Relaxed surfaces of MnZn3Ni4 (P4/mmm)

Miller indices refer to the conventional cell with roughly a = 5.4 Å, c = 3.2 Å. A slab's termination, or an adsorbate's site, needn't be the most stable one. Unless it was free, the lattice is the bulk crystal's, which may come from another functional.

A (201) slab (5 Mn, 20 Ni and 15 Zn atoms, net moment 24 μB), relaxed in r2SCAN:
40
Lattice="5.3993 0 0 0 8.3965 0 0 0 22.5618" pbc="T T F"
Zn 2.7 2.463 7.041
Zn 2.7 6.695 7.032
Mn 0 2.505 7.069
Zn 0 6.673 7.06
Ni 1.389 4.587 7.248
Ni 4.011 4.587 7.248
Ni 1.371 0.362 7.283
Ni 4.028 0.362 7.283
Zn 0 0.76 9.243
Ni 1.359 2.832 9.192
Ni 4.04 2.832 9.192
Mn 0 4.944 9.202
Ni 1.35 7.037 9.185
Ni 4.05 7.037 9.185
Zn 2.7 0.751 9.257
Zn 2.7 4.956 9.254
Ni 1.348 1.099 11.281
Ni 4.051 1.099 11.281
Zn 0 3.189 11.281
Zn 2.7 3.189 11.281
Ni 1.348 5.278 11.281
Ni 4.051 5.278 11.281
Mn 0 7.387 11.281
Zn 2.7 7.387 11.281
Zn 2.7 1.421 13.308
Zn 0 5.617 13.319
Zn 2.7 5.626 13.305
Mn 0 1.433 13.36
Ni 1.359 3.545 13.369
Ni 4.04 3.545 13.369
Ni 1.35 7.736 13.377
Ni 4.05 7.736 13.377
Ni 1.389 1.79 15.314
Ni 4.011 1.79 15.314
Ni 1.371 6.015 15.279
Ni 4.028 6.015 15.279
Mn 0 3.873 15.493
Zn 2.7 3.914 15.521
Zn 0 8.101 15.502
Zn 2.7 8.078 15.53

A (201) slab with H added as an adsorbate (1 H, 10 Mn, 40 Ni and 30 Zn atoms, net moment 47.5 μB), relaxed in r2SCAN with the first 48 atoms held:
81
Lattice="5.3993 8.3965 0 -5.3993 8.3965 0 0 0 22.5618" pbc="T T F"
Mn 0 2.505 5.819
Zn -2.7 6.695 5.782
Zn 0 6.673 5.81
Zn 2.7 6.695 5.782
Zn -2.7 10.859 5.791
Mn 0 10.901 5.819
Zn 2.7 10.859 5.791
Zn 0 15.069 5.81
Ni -1.389 4.587 5.998
Ni 1.389 4.587 5.998
Ni -4.028 8.759 6.033
Ni -1.371 8.759 6.033
Ni 1.371 8.759 6.033
Ni 4.028 8.759 6.033
Ni -1.389 12.984 5.998
Ni 1.389 12.984 5.998
Ni -1.359 2.832 7.942
Ni 1.359 2.832 7.942
Ni -4.05 7.037 7.935
Ni -1.35 7.037 7.935
Ni 1.35 7.037 7.935
Ni 4.05 7.037 7.935
Ni -1.359 11.228 7.942
Ni 1.359 11.228 7.942
Zn 0 0.76 7.993
Mn 0 4.944 7.952
Zn -2.7 4.956 8.004
Zn 2.7 4.956 8.004
Zn -2.7 9.147 8.007
Zn 2.7 9.147 8.007
Zn 0 9.157 7.993
Mn 0 13.34 7.952
Zn 0 3.189 10.031
Ni -1.348 5.278 10.031
Ni 1.348 5.278 10.031
Zn -2.7 7.387 10.031
Mn 0 7.387 10.031
Zn 2.7 7.387 10.031
Ni -4.051 9.496 10.031
Ni -1.348 9.496 10.031
Ni 1.348 9.496 10.031
Ni 4.051 9.496 10.031
Zn -2.7 11.585 10.031
Zn 0 11.585 10.031
Zn 2.7 11.585 10.031
Ni -1.348 13.674 10.031
Ni 1.348 13.674 10.031
Mn 0 15.783 10.031
Zn -2.702 9.813 12.049
Zn 2.702 9.813 12.049
Mn 0 1.439 12.108
Ni -1.361 3.549 12.117
Ni 1.361 3.549 12.117
Zn -2.72 5.625 12.069
Zn 0 5.613 12.067
Zn 2.72 5.625 12.069
Ni -4.05 7.734 12.126
Ni -1.348 7.73 12.127
Ni 1.348 7.73 12.127
Ni 4.05 7.734 12.126
Mn 0 9.825 12.108
Ni -1.355 11.933 12.115
Ni 1.355 11.933 12.115
Zn 0 14.013 12.065
Ni -1.381 6.005 14.025
Ni 1.381 6.005 14.025
Ni -4.002 10.179 14.059
Ni -1.391 10.162 14.054
Ni 1.391 10.162 14.054
Ni 4.002 10.179 14.059
Ni -1.333 14.395 14.087
Ni 1.333 14.395 14.087
Mn 0 3.861 14.236
Mn 0 12.218 14.247
Zn 0 16.521 14.241
Zn -2.706 8.064 14.28
Zn 0 8.087 14.254
Zn 2.706 8.064 14.28
Zn -2.698 12.298 14.264
Zn 2.698 12.298 14.264
H 0 14.033 15.018

A (201) slab with CO added as an adsorbate (1 C, 10 Mn, 40 Ni, 1 O and 30 Zn atoms, net moment 47.7 μB), relaxed in r2SCAN with the first 48 atoms held:
82
Lattice="5.3993 8.3965 0 -5.3993 8.3965 0 0 0 22.5618" pbc="T T F"
Mn 0 2.505 5.819
Zn -2.7 6.695 5.782
Zn 0 6.673 5.81
Zn 2.7 6.695 5.782
Zn -2.7 10.859 5.791
Mn 0 10.901 5.819
Zn 2.7 10.859 5.791
Zn 0 15.069 5.81
Ni -1.389 4.587 5.998
Ni 1.389 4.587 5.998
Ni -4.028 8.759 6.033
Ni -1.371 8.759 6.033
Ni 1.371 8.759 6.033
Ni 4.028 8.759 6.033
Ni -1.389 12.984 5.998
Ni 1.389 12.984 5.998
Ni -1.359 2.832 7.942
Ni 1.359 2.832 7.942
Ni -4.05 7.037 7.935
Ni -1.35 7.037 7.935
Ni 1.35 7.037 7.935
Ni 4.05 7.037 7.935
Ni -1.359 11.228 7.942
Ni 1.359 11.228 7.942
Zn 0 0.76 7.993
Mn 0 4.944 7.952
Zn -2.7 4.956 8.004
Zn 2.7 4.956 8.004
Zn -2.7 9.147 8.007
Zn 2.7 9.147 8.007
Zn 0 9.157 7.993
Mn 0 13.34 7.952
Zn 0 3.189 10.031
Ni -1.348 5.278 10.031
Ni 1.348 5.278 10.031
Zn -2.7 7.387 10.031
Mn 0 7.387 10.031
Zn 2.7 7.387 10.031
Ni -4.051 9.496 10.031
Ni -1.348 9.496 10.031
Ni 1.348 9.496 10.031
Ni 4.051 9.496 10.031
Zn -2.7 11.585 10.031
Zn 0 11.585 10.031
Zn 2.7 11.585 10.031
Ni -1.348 13.674 10.031
Ni 1.348 13.674 10.031
Mn 0 15.783 10.031
Zn 2.7 5.624 12.046
Mn -0.006 1.43 12.093
Ni -1.354 3.557 12.116
Ni 1.352 3.553 12.12
Zn -2.7 5.632 12.053
Zn 0.017 5.627 12.091
Ni -4.05 7.739 12.129
Ni -1.349 7.739 12.129
Ni 1.364 7.727 12.12
Ni 4.035 7.727 12.12
Zn -2.7 9.82 12.062
Mn 0.006 9.826 12.093
Zn 2.7 9.833 12.052
Ni -1.352 11.949 12.12
Ni 1.354 11.954 12.116
Zn -0.017 14.023 12.091
Ni -1.369 5.989 14.036
Ni 1.369 14.385 14.036
Ni 1.45 5.972 14.137
Ni -4.05 10.123 14.06
Ni -1.349 10.123 14.06
Ni 1.372 10.179 14.053
Ni 4.027 10.179 14.053
Ni -1.45 14.369 14.137
Mn -0.013 3.843 14.247
Zn 0.014 8.058 14.245
Zn 2.7 8.143 14.235
Zn -2.7 12.141 14.216
Mn 0.013 12.239 14.247
Zn -0.014 16.454 14.245
Zn -2.7 8.055 14.288
Zn 2.7 12.288 14.275
C 2.7 5.917 15.545
O 2.7 5.919 16.718

A (201) slab (10 Mn, 40 Ni and 30 Zn atoms, net moment 47.1 μB), relaxed in r2SCAN with the first 48 atoms held:
80
Lattice="5.3993 8.3965 0 -5.3993 8.3965 0 0 0 22.5618" pbc="T T F"
Mn 0 2.505 5.819
Zn -2.7 6.695 5.782
Zn 0 6.673 5.81
Zn 2.7 6.695 5.782
Zn -2.7 10.859 5.791
Mn 0 10.901 5.819
Zn 2.7 10.859 5.791
Zn 0 15.069 5.81
Ni -1.389 4.587 5.998
Ni 1.389 4.587 5.998
Ni -4.028 8.759 6.033
Ni -1.371 8.759 6.033
Ni 1.371 8.759 6.033
Ni 4.028 8.759 6.033
Ni -1.389 12.984 5.998
Ni 1.389 12.984 5.998
Ni -1.359 2.832 7.942
Ni 1.359 2.832 7.942
Ni -4.05 7.037 7.935
Ni -1.35 7.037 7.935
Ni 1.35 7.037 7.935
Ni 4.05 7.037 7.935
Ni -1.359 11.228 7.942
Ni 1.359 11.228 7.942
Zn 0 0.76 7.993
Mn 0 4.944 7.952
Zn -2.7 4.956 8.004
Zn 2.7 4.956 8.004
Zn -2.7 9.147 8.007
Zn 2.7 9.147 8.007
Zn 0 9.157 7.993
Mn 0 13.34 7.952
Zn 0 3.189 10.031
Ni -1.348 5.278 10.031
Ni 1.348 5.278 10.031
Zn -2.7 7.387 10.031
Mn 0 7.387 10.031
Zn 2.7 7.387 10.031
Ni -4.051 9.496 10.031
Ni -1.348 9.496 10.031
Ni 1.348 9.496 10.031
Ni 4.051 9.496 10.031
Zn -2.7 11.585 10.031
Zn 0 11.585 10.031
Zn 2.7 11.585 10.031
Ni -1.348 13.674 10.031
Ni 1.348 13.674 10.031
Mn 0 15.783 10.031
Mn -0.001 1.421 12.106
Ni -1.357 3.534 12.121
Ni 1.358 3.531 12.12
Zn -2.7 5.615 12.051
Zn 0.003 5.605 12.071
Zn 2.7 5.612 12.051
Ni -4.051 7.723 12.127
Ni -1.348 7.723 12.127
Ni 1.351 7.722 12.126
Ni 4.048 7.722 12.126
Zn -2.7 9.805 12.057
Mn 0.001 9.817 12.106
Zn 2.7 9.807 12.056
Ni -1.358 11.928 12.12
Ni 1.357 11.93 12.121
Zn -0.003 14.002 12.071
Ni -1.375 5.984 14.028
Ni 1.385 5.98 14.032
Ni -1.385 14.377 14.032
Ni 1.375 14.381 14.028
Ni -4.02 10.152 14.062
Ni -1.38 10.152 14.062
Ni 1.383 10.16 14.062
Ni 4.016 10.16 14.062
Mn 0.002 3.848 14.243
Zn 0.005 8.067 14.247
Mn -0.002 12.244 14.243
Zn -0.005 16.464 14.247
Zn -2.7 8.054 14.278
Zn 2.7 8.058 14.281
Zn -2.7 12.269 14.274
Zn 2.7 12.28 14.271
